Relaxed structures: Fm-3m Pt(111) on P21/c La2SiO5(010)

10 cells of Pt(111) on 1 of La2SiO5(010), with [21-3] along [001]; the film is strained by −3.4% and −4.8% in the plane and +5.5% along its normal. The learned potential PET-MAD placed the film on the substrate, for up to three pairs of terminations. DFT then relaxed up to 6 Å on each side of the interface, with the rest of the substrate held and the rest of the film rigid, and the same atoms of each slab alone.

The interface (La20O50Pt60Si10), relaxed in r2SCAN+rVV10:
140
Lattice="7.0117 0 0 -2.962 8.7938 0 0 0 46.08" pbc="T T F"
O -0.28 3.738 6.726
O -0.182 1.078 7.513
O 1.026 7.808 7.522
La -1.102 8.633 7.57
La 0.918 5.48 7.773
Si -0.38 2.646 7.88
O -1.247 6.298 7.958
O 3.266 5.423 8.31
O 5.292 2.623 8.879
O 0.806 3.132 8.938
Si 4.555 6.111 9.028
La 5.159 0.142 9.205
O 2.796 0.94 9.327
O 4.349 7.703 9.44
La 3.096 3.392 9.719
O 4.907 5.214 10.328
O 1.329 5.254 10.364
La -0.475 3.397 11.086
O 6.346 0.999 11.247
O 0.948 7.767 11.223
La 1.575 0.075 11.27
Si 1.122 6.204 11.644
O 1.717 2.571 11.698
O 4.192 3.191 11.962
O -0.131 5.59 12.502
Si 2.915 2.626 12.806
O 2.348 6.218 12.752
O 3.111 1.05 13.215
O -2.303 7.8 13.17
La 2.444 8.693 13.156
La 4.545 5.372 13.376
O -0.83 3.582 14.116
O 2.676 3.582 14.077
La 1.04 5.372 14.817
O 6.617 1.05 14.978
O 1.203 7.8 15.024
La -1.062 8.693 15.037
Si -0.591 2.626 15.387
O -1.158 6.218 15.441
O 3.375 5.59 15.691
O 0.674 3.204 16.253
O 5.208 2.575 16.503
Si 4.641 6.167 16.557
La 5.111 0.101 16.907
O 2.846 0.994 16.921
O -2.568 7.744 16.966
La 3.01 3.422 17.127
O 4.879 5.212 17.828
O 1.373 5.212 17.867
La -0.496 3.422 18.568
O 0.938 7.744 18.729
La 1.605 0.101 18.788
O 6.352 0.994 18.774
Si 1.135 6.167 19.138
O 1.702 2.575 19.192
O 4.18 3.204 19.442
O -0.149 5.613 19.98
Si 2.923 2.602 20.306
O 2.337 6.215 20.251
O 3.106 1.035 20.732
O -2.317 7.783 20.681
La 2.467 8.715 20.679
La 4.528 5.373 20.851
O -0.8 3.568 21.535
O 2.719 3.562 21.582
La 0.978 5.375 22.219
O -0.27 1.087 22.483
O 1.243 7.805 22.595
La -1.073 8.649 22.666
Si -0.529 2.677 22.862
O -1.24 6.168 22.987
O 3.249 5.612 23.163
O 0.731 3.369 23.638
O 5.198 2.527 23.845
Si 4.506 6.181 24.041
La 3.028 3.254 24.316
La 5.167 0.175 24.378
O 2.976 0.977 24.361
O 4.346 7.723 24.5
O 4.644 5.071 25.218
Pt 3.403 0.026 27.248
Pt 1.904 4.41 27.216
Pt 4.437 5.284 27.231
Pt 2.421 7.041 27.226
Pt -2.073 7.937 27.217
Pt 5.92 0.9 27.315
Pt 1.405 1.771 27.289
Pt 3.921 2.631 27.326
Pt -0.573 3.525 27.316
Pt -0.056 6.178 27.263
Pt 3.134 4.957 29.622
Pt -1.386 5.827 29.649
Pt 4.59 0.553 29.716
Pt 0.105 1.435 29.746
Pt 2.605 2.32 29.727
Pt 5.126 3.188 29.738
Pt 0.619 4.077 29.723
Pt 1.124 6.712 29.701
Pt 3.629 7.595 29.663
Pt -0.882 8.461 29.67
Pt 3.318 0.14 32.084
Pt 5.83 1.023 32.103
Pt 1.336 1.907 32.119
Pt 3.842 2.789 32.099
Pt -0.656 3.667 32.121
Pt 1.854 4.55 32.072
Pt 4.355 5.426 32.055
Pt -0.151 6.299 32.086
Pt 2.359 7.182 32.072
Pt -2.145 8.058 32.084
Pt 4.543 0.707 34.495
Pt 0.04 1.586 34.495
Pt 2.549 2.465 34.495
Pt 5.057 3.345 34.495
Pt 0.554 4.224 34.495
Pt 3.062 5.104 34.495
Pt -1.441 5.983 34.495
Pt 1.068 6.862 34.495
Pt 3.576 7.742 34.495
Pt -0.927 8.621 34.495
Pt 0.544 0.124 36.88
Pt 3.053 1.004 36.88
Pt 5.561 1.883 36.88
Pt 1.058 2.762 36.88
Pt 3.566 3.642 36.88
Pt -0.937 4.521 36.88
Pt 1.572 5.401 36.88
Pt 4.08 6.28 36.88
Pt -0.423 7.159 36.88
Pt 2.085 8.039 36.88
Pt 6.067 0.415 39.317
Pt 1.564 1.294 39.317
Pt 4.072 2.174 39.317
Pt -0.431 3.053 39.317
Pt 2.077 3.932 39.317
Pt 4.586 4.812 39.317
Pt 0.083 5.691 39.317
Pt 2.591 6.571 39.317
Pt -1.912 7.45 39.317
Pt 0.596 8.329 39.317

The strained slab of Fm-3m Pt(111) alone (Pt60), relaxed in r2SCAN+rVV10:
60
Lattice="7.0117 0 0 -2.962 8.7938 0 0 0 25.6" pbc="T T F"
Pt 5.948 0.696 6.815
Pt 1.445 1.575 6.815
Pt 3.953 2.454 6.815
Pt -0.55 3.334 6.815
Pt 1.959 4.213 6.815
Pt 4.467 5.093 6.815
Pt -0.036 5.972 6.815
Pt 2.472 6.851 6.815
Pt -2.031 7.731 6.815
Pt 0.478 8.61 6.815
Pt 4.616 0.528 9.234
Pt 0.113 1.407 9.234
Pt 2.621 2.287 9.234
Pt 5.13 3.166 9.234
Pt 0.626 4.046 9.234
Pt 3.135 4.925 9.234
Pt -1.368 5.804 9.234
Pt 1.14 6.684 9.234
Pt 3.649 7.563 9.234
Pt -0.855 8.443 9.234
Pt 3.346 0.159 11.622
Pt 5.855 1.039 11.622
Pt 1.351 1.918 11.622
Pt 3.86 2.798 11.622
Pt -0.643 3.677 11.622
Pt 1.865 4.556 11.622
Pt 4.374 5.436 11.622
Pt -0.13 6.315 11.622
Pt 2.379 7.194 11.622
Pt -2.124 8.074 11.622
Pt 4.559 0.737 14.024
Pt 0.056 1.617 14.024
Pt 2.564 2.496 14.024
Pt 5.072 3.375 14.024
Pt 0.569 4.255 14.024
Pt 3.078 5.134 14.024
Pt -1.425 6.013 14.024
Pt 1.083 6.893 14.024
Pt 3.592 7.772 14.024
Pt -0.912 8.652 14.024
Pt 0.559 0.155 16.408
Pt 3.068 1.034 16.408
Pt 5.576 1.914 16.408
Pt 1.073 2.793 16.408
Pt 3.582 3.672 16.408
Pt -0.921 4.552 16.408
Pt 1.587 5.431 16.408
Pt 4.095 6.311 16.408
Pt -0.408 7.19 16.408
Pt 2.101 8.069 16.408
Pt 6.082 0.445 18.845
Pt 1.579 1.325 18.845
Pt 4.088 2.204 18.845
Pt -0.416 3.084 18.845
Pt 2.093 3.963 18.845
Pt 4.601 4.843 18.845
Pt 0.098 5.722 18.845
Pt 2.607 6.601 18.845
Pt -1.897 7.481 18.845
Pt 0.612 8.36 18.845
